Relaxed point defects in MgCdLiAlTe4 (I-4)

Each is one defect in a periodic cell, named by the atoms that it adds and removes. Nearby atoms may have rearranged, and its site needn't be the most stable one. Unless it was free, the lattice is the bulk crystal's, which may come from another functional.

Cd in place of one Te atom (Al6Cd7Li6Mg6Te23, charge +3, atomic moments summing to 0.5 μB), relaxed in r2SCAN:
48
Lattice="3.1748 -9.5244 -6.3662 3.1748 9.5244 -6.3662 9.5244 -3.1748 6.3662" pbc="T T T"
Cd 6.25 -3.288 -9.593
Te 7.854 -4.964 -8.006
Te 4.807 -1.451 -7.968
Te 10.923 -1.469 -7.978
Te 4.59 5.018 -7.955
Mg 9.365 -3.319 -6.459
Li 6.211 -6.432 -6.413
Li 6.327 -0.005 -6.279
Te 4.87 1.712 -4.858
Te 7.784 -7.965 -4.806
Te 4.889 -4.656 -4.827
Te 7.809 -1.665 -4.751
Te 14.146 -1.656 -4.786
Cd 11.047 -1.477 -4.8
Te 7.648 4.833 -4.76
Te 4.681 8.018 -4.829
Te 11.201 -4.674 -4.726
Te 11.178 1.715 -4.739
Al 6.698 -9.989 -3.715
Cd 2.739 -5.846 -3.581
Cd 3.133 0.029 -3.331
Al 6.255 -3.129 -3.175
Al 6.253 3.205 -3.224
Cd 9.533 -6.4 -3.145
Al 12.759 -3.238 -3.102
Cd 9.327 0.171 -3.046
Te 7.811 -4.645 -1.7
Te 4.761 -1.625 -1.672
Te 1.494 1.725 -1.748
Te 11.096 4.719 -1.655
Te 11.249 -8.022 -1.644
Te 11.179 -1.679 -1.645
Te 7.774 1.876 -1.561
Li 9.524 -9.384 -0.157
Li 9.446 -3.135 -0.084
Li 3.108 -3.047 -0.086
Mg 6.308 0.048 -0.091
Mg 12.713 -6.273 -0.047
Mg 12.66 0.052 -0.031
Li 9.515 3.274 -0.015
Mg 6.58 -5.842 0.389
Te 10.928 -4.803 1.501
Te 7.98 -1.472 1.519
Te 10.905 1.534 1.5
Cd 6.329 -3.11 3.129
Al 9.485 0.007 3.083
Al 9.485 -6.217 3.169
Mg 9.497 -3.084 6.184

Cd in place of one Te atom (Al6Cd7Li6Mg6Te23, charge -3, atomic moments summing to 0.3 μB), relaxed in r2SCAN:
48
Lattice="3.1748 -9.5244 -6.3662 3.1748 9.5244 -6.3662 9.5244 -3.1748 6.3662" pbc="T T T"
Mg 6.409 0 -12.579
Cd 6.391 -3.175 -9.598
Al 9.582 0.045 -9.304
Cd 6.181 2.569 -8.82
Te 7.992 -4.905 -7.96
Te 4.614 -1.604 -8.001
Te 11.18 -1.563 -7.864
Te 4.728 4.952 -7.795
Cd 8.294 1.452 -7.613
Li 6.168 0.05 -6.509
Mg 9.521 -3.194 -6.349
Li 6.359 -6.334 -6.182
Mg 3.269 -3.317 -6.212
Li 12.727 -0.005 -6.25
Te 7.558 -1.896 -4.918
Te 7.93 -8.143 -4.791
Te 11.198 -4.803 -4.794
Cd 8.522 0.908 -4.846
Te 14.131 -1.75 -4.703
Te 4.85 1.705 -4.746
Te 11.461 1.787 -4.654
Te 7.897 4.796 -4.66
Te 4.98 8.015 -4.687
Te 4.67 -4.983 -4.492
Cd 9.501 -6.432 -3.176
Al 6.27 -3.366 -3.219
Al 12.62 -3.248 -3.174
Al 6.368 3.217 -3.175
Cd 3.262 0.047 -3.093
Te 7.95 1.6 -1.893
Te 11.144 -1.649 -1.789
Te 11.217 -8.096 -1.561
Te 7.979 -4.587 -1.611
Te 4.914 -1.742 -1.591
Te 1.543 1.716 -1.516
Te 11.301 4.658 -1.507
Mg 12.654 -0.072 -0.121
Mg 6.503 0.006 -0.108
Li 9.51 3.076 -0.111
Li 9.728 -3.125 -0.037
Li 3.252 -3.127 0.073
Mg 6.563 -6.214 0.155
Te 8.146 -1.538 1.61
Te 11.008 1.455 1.597
Te 11.141 -4.79 1.674
Al 9.566 -0.018 3.226
Al 9.693 -6.305 3.298
Cd 6.483 -3.173 3.299

Cd in place of one Al atom (Al5Cd7Li6Mg6Te24, charge -1), relaxed in r2SCAN:
48
Lattice="3.1748 -9.5244 -6.3662 3.1748 9.5244 -6.3662 9.5244 -3.1748 6.3662" pbc="T T T"
Cd 6.383 -3.191 -9.497
Cd 6.334 3.17 -9.512
Te 4.664 -1.48 -7.998
Te 11.048 -1.469 -7.973
Te 8.031 1.468 -7.969
Te 4.657 4.87 -7.952
Te 7.912 -4.805 -7.826
Mg 9.487 -3.136 -6.359
Li 6.334 -0.032 -6.407
Li 6.311 -6.341 -6.32
Te 4.798 1.551 -4.897
Te 7.908 4.8 -4.891
Te 7.831 -8.034 -4.773
Te 11.236 -4.666 -4.797
Te 14.176 -1.665 -4.759
Te 11.206 1.642 -4.758
Te 4.838 -4.679 -4.729
Te 7.798 -1.633 -4.745
Te 4.876 8.018 -4.749
Cd 3.17 0 -3.257
Al 6.362 -9.526 -3.181
Cd 9.546 -6.35 -3.235
Al 6.341 -3.161 -3.184
Al 12.692 -3.182 -3.194
Al 12.673 3.144 -3.178
Cd 6.355 3.165 -3.18
Cd 9.493 0.003 -3.136
Te 7.89 -4.645 -1.655
Te 11.191 -8.055 -1.616
Te 4.83 -1.68 -1.631
Te 11.167 -1.738 -1.637
Te 1.529 1.693 -1.606
Te 11.192 4.639 -1.601
Te 7.986 1.632 -1.458
Li 9.526 -9.519 0.003
Mg 6.376 -6.313 -0.014
Mg 12.691 -6.343 -0.004
Li 9.517 -3.181 0.001
Li 3.177 -3.139 -0.028
Mg 0.01 -0.003 -0.006
Mg 6.394 -0.032 0.002
Mg 12.663 -0.049 -0.008
Li 9.578 3.165 0.045
Te 10.955 -4.875 1.604
Te 8.089 -1.519 1.639
Te 11.035 1.51 1.635
Cd 6.352 -3.192 3.152
Al 9.555 0.005 3.192

Al in place of one Te atom (Al7Cd6Li6Mg6Te23, charge +1), relaxed in r2SCAN:
48
Lattice="3.1748 -9.5244 -6.3662 3.1748 9.5244 -6.3662 9.5244 -3.1748 6.3662" pbc="T T T"
Mg 6.292 0.104 -12.618
Cd 6.376 -3.13 -9.583
Cd 6.164 3.148 -8.65
Te 8.002 -4.851 -7.993
Te 4.646 -1.56 -7.912
Te 10.925 -1.216 -7.933
Te 4.383 5.048 -7.709
Li 6.467 -6.453 -6.48
Mg 9.556 -3.143 -6.456
Li 6.235 -0.119 -6.259
Li 12.75 -0.064 -6.231
Mg 9.547 3.483 -5.921
Te 8.097 -8.164 -5.134
Te 4.889 -4.995 -4.767
Te 11.258 -4.617 -4.787
Te 7.838 -1.747 -4.763
Te 4.87 1.687 -4.793
Te 11.205 1.677 -4.734
Te 4.885 8.148 -4.715
Te 7.684 4.9 -4.645
Te 14.254 -1.557 -4.45
Cd 9.744 -6.602 -3.476
Al 6.46 -9.239 -3.373
Al 6.283 -3.309 -3.336
Cd 3.199 -0.062 -3.222
Cd 9.536 -0.055 -3.188
Al 6.316 3.189 -3.173
Al 12.707 -3.187 -3.119
Al 12.583 3.261 -3.111
Al 5.47 -6.961 -2.657
Te 7.593 -5.19 -1.903
Te 4.88 -1.842 -1.706
Te 7.936 1.74 -1.696
Te 11.158 -8.212 -1.633
Te 11.077 -1.816 -1.563
Te 1.543 1.618 -1.626
Te 11.101 4.806 -1.574
Mg 6.6 -0.204 -0.242
Mg 12.679 -6.567 -0.01
Li 9.498 -3.447 -0.015
Li 3.093 -3.042 -0.004
Li 9.534 3.206 -0.008
Mg 12.508 -0.059 0.077
Te 11.035 -4.99 1.621
Te 8.122 -1.664 1.568
Te 10.925 1.531 1.664
Al 9.554 -0.106 3.17
Cd 6.254 -2.948 3.31

Al in place of one Te atom (Al7Cd6Li6Mg6Te23, charge +3), relaxed in r2SCAN:
48
Lattice="3.1748 -9.5244 -6.3662 3.1748 9.5244 -6.3662 9.5244 -3.1748 6.3662" pbc="T T T"
Cd 6.317 -3.272 -9.482
Cd 6.36 3.174 -9.447
Te 4.699 -1.521 -7.958
Te 7.994 -4.942 -7.942
Te 11.029 -1.493 -7.918
Te 4.582 4.972 -7.904
Al 6.574 3.081 -6.731
Li 6.301 -6.415 -6.373
Mg 3.203 -3.298 -6.404
Mg 9.516 -3.285 -6.339
Li 12.791 -0.046 -6.311
Li 6.245 -0.206 -6.248
Te 4.944 1.791 -4.886
Te 7.877 -8.012 -4.801
Te 11.284 -4.704 -4.767
Te 7.851 -1.724 -4.774
Te 11.237 1.587 -4.753
Te 7.745 4.743 -4.789
Te 4.857 -4.79 -4.719
Te 14.27 -1.674 -4.674
Te 4.799 7.991 -4.73
Al 6.774 -9.958 -3.597
Cd 9.679 -6.419 -3.181
Al 6.351 -3.235 -3.231
Al 12.744 -3.214 -3.177
Cd 3.035 -0.215 -3.18
Cd 9.524 -0.087 -3.174
Al 6.358 3.177 -3.111
Te 7.878 -4.735 -1.711
Te 4.89 -1.691 -1.683
Te 1.585 1.686 -1.723
Te 7.941 1.727 -1.665
Te 11.211 -8.179 -1.616
Te 11.197 -1.767 -1.63
Te 11.196 4.663 -1.616
Li 9.506 -3.231 -0.104
Li 3.131 -3.009 -0.087
Mg 6.401 0.045 -0.109
Mg 12.519 0.044 -0.052
Mg 0.048 0.077 -0.058
Li 9.53 3.2 -0.018
Mg 6.619 -6.104 0.238
Te 10.965 -4.913 1.474
Te 8.094 -1.506 1.475
Te 10.957 1.556 1.596
Al 9.474 -6.296 3.107
Al 9.542 -0.029 3.112
Cd 6.581 -2.964 3.295

Al in place of one Te atom (Al7Cd6Li6Mg6Te23, charge +5), loosely relaxed in r2SCAN:
48
Lattice="3.1748 -9.5244 -6.3662 3.1748 9.5244 -6.3662 9.5244 -3.1748 6.3662" pbc="T T T"
Cd 6.393 -3.273 -9.484
Te 4.806 -1.432 -8.046
Te 4.68 4.686 -7.993
Te 8.005 -4.944 -7.9
Te 11.011 -1.545 -7.941
Mg 3.318 -3.23 -6.56
Li 6.368 -6.481 -6.384
Mg 9.55 -3.321 -6.298
Li 6.202 -0.262 -6.146
Al 5.963 3.694 -6.049
Te 4.956 -4.724 -4.863
Te 14.053 -1.765 -4.939
Te 7.877 -8.026 -4.759
Te 11.276 -4.793 -4.766
Te 7.869 -1.759 -4.768
Te 4.936 1.772 -4.767
Te 4.821 7.945 -4.794
Te 11.262 1.516 -4.659
Te 7.814 4.791 -4.693
Cd 2.838 -6.116 -3.845
Al 6.802 -10.022 -3.644
Cd 9.683 -6.455 -3.155
Al 12.713 -3.265 -3.228
Al 6.37 -3.246 -3.216
Cd 9.484 -0.167 -3.124
Cd 2.874 -0.358 -2.999
Al 6.426 3.165 -2.952
Te 7.839 -4.799 -1.706
Te 4.951 -1.658 -1.695
Te 1.597 1.717 -1.72
Te 11.279 -8.173 -1.625
Te 11.144 -1.902 -1.65
Te 8.012 1.693 -1.595
Te 11.249 4.648 -1.585
Li 3.152 -2.91 -0.212
Li 9.501 -9.484 -0.111
Li 9.474 -3.329 -0.084
Mg 0.114 0.085 -0.056
Mg 12.37 -0.123 -0.048
Mg 6.41 0.065 -0.046
Li 9.572 3.195 0.005
Mg 6.743 -6.075 0.367
Te 11.024 -4.988 1.461
Te 8.179 -1.492 1.45
Te 11.043 1.585 1.577
Al 9.4 -6.207 3.027
Al 9.601 0.013 3.07
Cd 6.845 -2.718 3.5

Al in place of one Te atom (Al7Cd6Li6Mg6Te23, charge -3), relaxed in r2SCAN:
48
Lattice="3.1748 -9.5244 -6.3662 3.1748 9.5244 -6.3662 9.5244 -3.1748 6.3662" pbc="T T T"
Mg 6.322 -0.008 -12.662
Cd 6.4 -3.084 -9.694
Al 9.303 0.233 -9.301
Cd 6.898 2.683 -9.071
Te 8.013 -4.826 -8.057
Te 4.532 -1.59 -8.086
Te 11.123 -1.45 -8.047
Te 4.779 4.855 -8.041
Al 7.908 0.981 -7.41
Mg 9.52 -3.043 -6.494
Li 6.392 -6.26 -6.33
Mg 3.165 -3.25 -6.321
Li 5.944 -0.226 -6.257
Li 12.67 -0.049 -6.311
Te 7.799 -8.017 -4.781
Te 11.135 -4.652 -4.831
Te 7.759 -1.639 -4.81
Te 11.279 1.825 -4.832
Te 7.909 4.683 -4.815
Te 4.954 8.039 -4.838
Te 4.864 -4.697 -4.691
Te 14.199 -1.648 -4.717
Te 4.804 1.716 -4.746
Cd 9.544 0.113 -3.413
Al 12.664 -3.155 -3.283
Al 6.384 3.239 -3.265
Cd 9.461 -6.354 -3.23
Al 6.409 -3.207 -3.2
Cd 9.523 6.329 -3.168
Cd 3.186 0.06 -3.101
Te 11.157 -1.635 -1.715
Te 7.872 1.727 -1.689
Te 11.144 -8.073 -1.621
Te 7.916 -4.619 -1.567
Te 4.904 -1.681 -1.612
Te 11.231 4.654 -1.607
Te 1.478 1.758 -1.547
Mg 6.209 -6.51 -0.325
Mg 12.728 0.061 -0.12
Li 3.188 -3.193 -0.024
Li 9.597 -3.126 -0.01
Mg 6.361 0.072 -0.003
Li 9.505 3.216 -0.032
Te 11.056 -4.789 1.636
Te 8.074 -1.492 1.583
Te 10.981 1.505 1.564
Al 9.6 -6.368 3.222
Al 9.519 0.016 3.182

Al in place of one Te atom (Al7Cd6Li6Mg6Te23, charge +4, atomic moments summing to 0.4 μB), relaxed in r2SCAN:
48
Lattice="3.1748 -9.5244 -6.3662 3.1748 9.5244 -6.3662 9.5244 -3.1748 6.3662" pbc="T T T"
Cd 6.35 -3.265 -9.482
Te 4.786 -1.427 -8.004
Te 7.985 -4.931 -7.904
Te 11.023 -1.533 -7.938
Te 4.665 4.824 -7.919
Mg 3.293 -3.219 -6.5
Al 6.397 3.29 -6.455
Li 6.341 -6.466 -6.377
Mg 9.528 -3.295 -6.304
Li 6.307 -0.154 -6.227
Te 14.113 -1.74 -4.868
Te 7.883 -8.033 -4.777
Te 4.926 -4.74 -4.815
Te 7.853 -1.736 -4.753
Te 4.942 1.777 -4.81
Te 4.796 7.977 -4.766
Te 11.264 -4.753 -4.748
Te 11.237 1.544 -4.706
Te 7.757 4.789 -4.689
Al 6.78 -9.999 -3.624
Cd 2.824 -6.08 -3.648
Cd 9.666 -6.449 -3.152
Al 6.359 -3.238 -3.205
Al 12.714 -3.233 -3.198
Cd 2.973 -0.304 -3.087
Cd 9.5 -0.126 -3.127
Al 6.366 3.178 -3.024
Te 7.835 -4.787 -1.693
Te 4.905 -1.71 -1.652
Te 1.604 1.698 -1.733
Te 11.272 -8.158 -1.614
Te 11.179 -1.823 -1.619
Te 7.958 1.716 -1.623
Te 11.239 4.627 -1.597
Li 9.536 -9.501 -0.068
Li 9.489 -3.3 -0.098
Li 3.149 -3.013 -0.085
Mg 6.411 0.037 -0.075
Mg 0.088 0.077 -0.084
Mg 12.481 -0.045 -0.023
Li 9.54 3.199 -0.002
Mg 6.638 -6.076 0.346
Te 10.997 -4.966 1.475
Te 8.148 -1.51 1.469
Te 11.002 1.576 1.581
Al 9.457 -6.291 3.078
Al 9.579 -0.007 3.09
Cd 6.714 -2.877 3.388

Al in place of one Li atom (Al7Cd6Li5Mg6Te24, charge +2), relaxed in r2SCAN:
48
Lattice="3.1748 -9.5244 -6.3662 3.1748 9.5244 -6.3662 9.5244 -3.1748 6.3662" pbc="T T T"
Cd 6.452 -3.255 -9.581
Cd 6.247 3.222 -9.56
Al 9.539 -0.093 -9.532
Te 8.039 -4.979 -7.987
Te 4.678 4.923 -7.957
Te 4.748 -1.45 -7.926
Te 11.065 -1.477 -7.942
Te 7.956 1.445 -7.915
Li 6.351 -6.393 -6.358
Mg 9.572 -3.24 -6.438
Al 6.351 -0.008 -6.372
Mg 3.153 -3.209 -6.297
Te 4.871 -4.735 -4.755
Te 14.186 -1.665 -4.773
Te 7.787 -1.634 -4.829
Te 4.908 1.594 -4.824
Te 11.256 1.67 -4.799
Te 7.822 4.716 -4.764
Te 4.864 8.011 -4.753
Te 7.768 -8.019 -4.695
Te 11.239 -4.678 -4.715
Cd 9.522 -6.366 -3.169
Al 6.249 -3.185 -3.171
Al 12.685 -3.097 -3.197
Cd 3.087 -0.086 -3.172
Cd 9.575 0.087 -3.186
Al 6.458 3.157 -3.186
Al 12.677 3.191 -3.183
Te 7.829 -4.62 -1.656
Te 11.232 -8.033 -1.623
Te 4.816 -1.681 -1.605
Te 11.145 -1.705 -1.618
Te 1.536 1.703 -1.626
Te 7.879 1.677 -1.583
Te 11.176 4.638 -1.6
Mg 12.664 0.027 -0.072
Li 9.571 -9.501 -0.019
Mg 6.376 -6.292 0.047
Li 3.171 -3.156 0.009
Li 9.467 -3.167 -0.009
Mg 6.315 0.014 0.044
Li 9.539 3.181 0.03
Te 10.944 -4.837 1.564
Te 8.052 -1.49 1.598
Te 11.03 1.509 1.621
Cd 6.391 -3.162 3.184
Al 9.54 -0.007 3.175
Mg 9.535 -3.178 6.329

Al in place of one Li atom (Al7Cd6Li5Mg6Te24, charge +1, atomic moments summing to 0.5 μB), relaxed in r2SCAN:
48
Lattice="3.1748 -9.5244 -6.3662 3.1748 9.5244 -6.3662 9.5244 -3.1748 6.3662" pbc="T T T"
Cd 6.447 -3.189 -9.537
Te 8.032 1.477 -8.098
Te 8.042 -4.924 -7.957
Te 11.052 -1.466 -7.993
Te 4.669 4.891 -7.974
Te 4.749 -1.415 -7.909
Li 6.358 -6.385 -6.368
Mg 9.586 -3.206 -6.402
Mg 9.509 3.148 -6.353
Li 6.343 6.339 -6.37
Mg 3.165 -3.167 -6.321
Al 6.401 0.119 -6.301
Te 7.879 -7.999 -4.805
Te 4.892 -4.701 -4.796
Te 7.795 -1.722 -4.767
Te 14.165 -1.654 -4.768
Te 11.236 1.638 -4.793
Te 7.806 4.672 -4.777
Te 4.886 8.01 -4.786
Te 11.263 -4.67 -4.713
Te 4.742 1.665 -4.695
Al 6.425 -9.549 -3.272
Cd 9.543 -6.358 -3.179
Cd 3.125 -6.28 -3.24
Al 12.705 -3.106 -3.166
Cd 9.54 0.021 -3.211
Al 6.386 3.163 -3.179
Al 12.665 3.164 -3.188
Al 6.308 -3.242 -3.147
Cd 3.063 -0.078 -3.1
Te 11.214 -8.033 -1.6
Te 7.849 -4.693 -1.598
Te 4.835 -1.723 -1.605
Te 11.146 -1.706 -1.601
Te 1.485 1.708 -1.57
Te 7.883 1.686 -1.624
Te 11.159 4.621 -1.609
Li 9.547 -9.522 -0.03
Li 9.479 -3.188 -0.002
Mg 6.376 -0.019 -0.02
Mg 12.627 0.049 -0.034
Li 9.52 3.17 0.027
Mg 12.671 6.329 -0.007
Te 10.95 -4.845 1.597
Te 8.068 -1.506 1.61
Te 11.009 1.548 1.658
Cd 6.364 -3.184 3.167
Al 9.53 0.002 3.196

Al in place of one Cd atom (Al7Cd5Li6Mg6Te24, charge +1), relaxed in r2SCAN:
48
Lattice="3.1748 -9.5244 -6.3662 3.1748 9.5244 -6.3662 9.5244 -3.1748 6.3662" pbc="T T T"
Al 6.343 3.171 -9.556
Cd 6.356 -3.193 -9.549
Te 7.91 1.591 -8.083
Te 4.777 4.752 -8.085
Te 10.997 -1.416 -7.966
Te 8.002 -4.883 -7.95
Te 4.71 -1.485 -7.945
Li 6.32 -6.345 -6.358
Mg 9.521 -3.168 -6.368
Li 6.35 0.016 -6.368
Mg 3.189 3.14 -6.354
Li 6.348 6.314 -6.367
Te 7.825 -7.982 -4.776
Te 11.294 -4.623 -4.772
Te 7.756 -1.715 -4.765
Te 11.196 1.633 -4.777
Te 4.875 8.006 -4.769
Te 4.75 -4.79 -4.659
Te 14.291 -1.575 -4.661
Te 4.893 1.656 -4.749
Te 7.808 4.692 -4.727
Al 6.343 -9.497 -3.236
Cd 9.564 -6.322 -3.219
Cd 3.178 -0.003 -3.187
Cd 9.473 -0.027 -3.19
Al 6.341 3.168 -3.155
Cd 9.524 6.358 -3.163
Al 6.319 -3.201 -3.129
Al 12.725 -3.161 -3.119
Te 11.189 -8.062 -1.644
Te 7.871 -4.662 -1.612
Te 4.813 -1.717 -1.589
Te 11.179 -1.698 -1.602
Te 1.523 1.718 -1.624
Te 7.862 1.7 -1.597
Te 11.232 4.613 -1.606
Li 9.55 -9.517 -0.003
Mg 12.664 -6.368 -0.02
Mg 6.331 -6.313 0.013
Li 9.514 -3.173 0.004
Mg 0.042 0.008 -0.026
Mg 6.348 -0.007 0.001
Li 9.535 3.175 -0.003
Te 10.997 -4.844 1.593
Te 8.046 -1.519 1.61
Te 11.016 1.513 1.583
Al 9.528 -6.373 3.126
Al 9.538 -0.002 3.155

Cd in place of one Li atom (Al16Cd17Li15Mg16Te64, charge +1), relaxed in r2SCAN:
128
Lattice="12.6992 12.6992 0 -12.6992 12.6992 0 0 12.6992 12.7324" pbc="T T T"
Li -3.182 9.512 0.007
Li 3.173 9.517 0.003
Mg -6.357 12.688 0.003
Mg 0 12.694 0.021
Mg 6.356 12.699 0
Li -3.171 15.862 0.003
Li 3.186 15.865 0.005
Mg 6.35 19.044 -0.001
Te 1.72 4.846 1.592
Te -1.701 7.864 1.609
Te 4.647 7.859 1.603
Te -4.638 11.19 1.6
Te 1.716 11.186 1.602
Te 8.071 11.185 1.605
Te -8.055 14.213 1.613
Te -1.702 14.21 1.609
Te 4.653 14.205 1.606
Te 11.005 14.208 1.6
Te -4.633 17.536 1.596
Te 1.715 17.529 1.599
Te 8.066 17.538 1.601
Te -1.707 20.546 1.594
Te 4.648 20.557 1.607
Te 1.712 23.887 1.59
Cd -0.048 3.246 3.136
Cd 0.057 22.159 3.128
Al -3.184 6.366 3.176
Al 3.172 6.362 3.185
Cd -6.332 9.517 3.168
Cd 0.001 9.536 3.184
Cd 6.338 9.532 3.183
Al -9.496 12.663 3.159
Al -3.173 12.699 3.183
Al 3.174 12.703 3.183
Al 9.502 12.735 3.16
Cd -6.331 15.88 3.185
Cd 0.006 15.873 3.184
Cd 6.342 15.889 3.169
Al -3.172 19.04 3.184
Al 3.187 19.033 3.173
Te -4.694 20.513 4.75
Te -1.699 23.852 4.707
Te 1.7 26.935 4.706
Te 1.659 7.821 4.76
Te -1.667 11.233 4.76
Te 4.679 11.23 4.76
Te -4.685 14.167 4.76
Te 1.66 14.163 4.76
Te 8.004 14.165 4.76
Te -8.014 17.581 4.752
Te -1.666 17.576 4.759
Te 4.684 17.575 4.763
Te 11.03 17.602 4.768
Te 1.665 20.49 4.763
Te 8.008 20.517 4.765
Te 4.693 23.927 4.759
Mg 9.489 15.906 6.328
Mg 3.212 22.181 6.323
Li 0.005 6.359 6.369
Mg -3.171 9.525 6.362
Mg 3.17 9.525 6.366
Li -6.33 12.688 6.361
Li 0.001 12.691 6.365
Li 6.334 12.695 6.36
Mg -9.487 15.909 6.404
Mg -3.17 15.867 6.366
Mg 3.17 15.867 6.362
Li -6.348 19.04 6.365
Li -0.002 19.024 6.367
Li 6.351 19.039 6.366
Mg -3.213 22.181 6.402
Cd 0 25.395 6.365
Te 1.471 11.035 7.973
Te -1.458 14.362 7.965
Te 4.884 14.362 7.964
Te -4.873 17.385 7.97
Te 1.472 17.381 7.972
Te 7.823 17.386 7.982
Te -7.815 20.71 7.962
Te -1.464 20.7 7.965
Te 4.889 20.708 7.972
Te 11.239 20.717 7.966
Te -4.901 23.728 7.965
Te 1.542 23.692 8.021
Te 7.828 23.735 7.972
Te -1.538 27.093 8.024
Te 4.912 27.064 7.958
Te 1.474 30.092 7.975
Al 0.002 9.528 9.547
Cd -3.165 12.707 9.543
Cd 3.172 12.704 9.542
Al -0.002 15.875 9.547
Al 6.338 15.874 9.545
Cd 3.174 19.043 9.543
Cd 9.533 19.065 9.544
Al 6.362 22.226 9.543
Al -6.334 15.885 9.555
Cd -3.184 19.04 9.561
Cd -9.509 19.068 9.562
Al -6.366 22.214 9.555
Al -0.041 22.199 9.569
Cd -3.247 25.35 9.597
Cd 3.247 25.448 9.589
Al 0.04 28.596 9.571
Te 1.51 14.408 11.123
Te -1.512 17.342 11.128
Te 4.833 17.34 11.127
Te -4.844 20.755 11.126
Te 1.505 20.76 11.121
Te 7.858 20.754 11.127
Te -7.87 23.692 11.125
Te -1.518 23.694 11.134
Te 4.845 23.68 11.134
Te 11.183 23.689 11.124
Te -4.855 27.111 11.138
Te 1.512 27.093 11.131
Te 7.862 27.102 11.125
Te -1.515 30.029 11.121
Te 4.836 30.038 11.126
Te 1.504 33.451 11.127
Mg 0.002 12.696 12.705
Li -3.176 15.872 12.726
Li 3.173 15.865 12.727
Mg 6.35 19.044 12.73
Mg -0.007 19.05 12.73
Mg 0.008 31.734 12.726
Li -3.171 34.915 12.726
Li 3.181 34.906 12.724

Mg in place of one Li atom (Al16Cd16Li15Mg17Te64, charge +1), relaxed in r2SCAN:
128
Lattice="12.6992 12.6992 0 -12.6992 12.6992 0 0 12.6992 12.7324" pbc="T T T"
Li -3.183 9.511 0.007
Li 3.172 9.517 0.002
Mg -6.358 12.689 0.002
Mg -0.002 12.693 0.021
Mg 6.355 12.698 0
Li -3.171 15.862 0.002
Li 3.184 15.866 0.004
Te 1.717 4.842 1.596
Te -1.701 7.861 1.609
Te 4.646 7.858 1.604
Te -4.639 11.19 1.599
Te 1.715 11.185 1.601
Te 8.072 11.185 1.609
Te -8.058 14.212 1.617
Te -1.703 14.21 1.609
Te 4.652 14.205 1.606
Te 11.005 14.209 1.6
Te -4.633 17.538 1.595
Te 1.714 17.531 1.6
Te 8.065 17.537 1.601
Te -1.705 20.551 1.599
Te 4.648 20.557 1.607
Te 1.711 23.886 1.591
Cd -0.045 3.239 3.144
Cd 0.054 22.166 3.138
Al -3.185 6.364 3.177
Al 3.171 6.361 3.185
Cd -6.332 9.516 3.168
Cd -0.001 9.535 3.183
Cd 6.338 9.531 3.183
Al -9.499 12.663 3.163
Al -3.174 12.699 3.182
Al 3.173 12.702 3.182
Al 9.503 12.737 3.164
Cd -6.331 15.88 3.184
Cd 0.005 15.873 3.184
Cd 6.34 15.89 3.169
Al -3.172 19.041 3.184
Al 3.186 19.035 3.174
Te -1.683 23.88 4.729
Te 1.681 26.907 4.73
Te 1.658 7.82 4.759
Te -1.668 11.233 4.76
Te 4.677 11.229 4.759
Te -4.685 14.166 4.759
Te 1.66 14.162 4.76
Te 8 14.166 4.76
Te -8.016 17.579 4.752
Te -1.666 17.576 4.759
Te 4.683 17.576 4.764
Te 11.027 17.6 4.769
Te -4.692 20.516 4.751
Te 1.666 20.492 4.766
Te 8.008 20.516 4.765
Te 4.695 23.926 4.759
Mg 9.492 15.899 6.333
Mg 3.208 22.187 6.33
Li 0.003 6.358 6.369
Mg -3.172 9.525 6.362
Mg 3.169 9.524 6.366
Li -6.331 12.689 6.361
Li 0.001 12.691 6.365
Li 6.333 12.694 6.361
Mg -9.494 15.905 6.398
Mg -3.171 15.867 6.366
Mg 3.17 15.866 6.363
Li -6.349 19.04 6.363
Li -0.002 19.024 6.367
Li 6.351 19.038 6.367
Mg -3.207 22.185 6.397
Mg 0 25.39 6.364
Te 1.47 11.035 7.973
Te -1.459 14.362 7.965
Te 4.884 14.362 7.965
Te -4.875 17.383 7.969
Te 1.472 17.38 7.973
Te 7.826 17.384 7.981
Te -7.815 20.71 7.961
Te -1.467 20.697 7.965
Te 4.886 20.709 7.973
Te 11.238 20.717 7.966
Te -4.9 23.727 7.963
Te 1.514 23.71 8
Te 7.827 23.735 7.972
Te -1.509 27.076 7.998
Te 4.91 27.065 7.956
Te 1.475 30.094 7.975
Al 0.002 9.528 9.548
Cd -3.167 12.707 9.544
Cd 3.172 12.703 9.543
Al -0.003 15.875 9.548
Al 6.339 15.874 9.545
Cd 3.174 19.042 9.544
Cd 9.532 19.065 9.545
Al 6.36 22.226 9.543
Al -6.337 15.884 9.554
Cd -3.186 19.038 9.561
Cd -9.51 19.068 9.562
Al -6.366 22.214 9.554
Al -0.043 22.201 9.566
Cd -3.24 25.354 9.587
Cd 3.24 25.446 9.581
Al 0.04 28.593 9.567
Te 1.51 14.407 11.123
Te -1.513 17.341 11.128
Te 4.834 17.339 11.128
Te -4.845 20.755 11.125
Te 1.505 20.762 11.118
Te 7.857 20.755 11.128
Te -7.869 23.692 11.124
Te -1.52 23.694 11.133
Te 4.84 23.682 11.13
Te 11.182 23.688 11.125
Te -4.851 27.109 11.133
Te 1.511 27.092 11.132
Te 7.859 27.102 11.125
Te -1.514 30.026 11.118
Te 4.835 30.038 11.126
Te 1.504 33.451 11.127
Mg 0.001 12.696 12.706
Li -3.178 15.871 12.725
Mg -0.007 19.049 12.73
Mg 6.349 19.044 12.73
Li -9.519 22.207 12.724
Li -9.526 28.564 12.729
Mg 0.007 31.735 12.726
Mg 6.35 31.743 12.731
Li -3.172 34.915 12.727
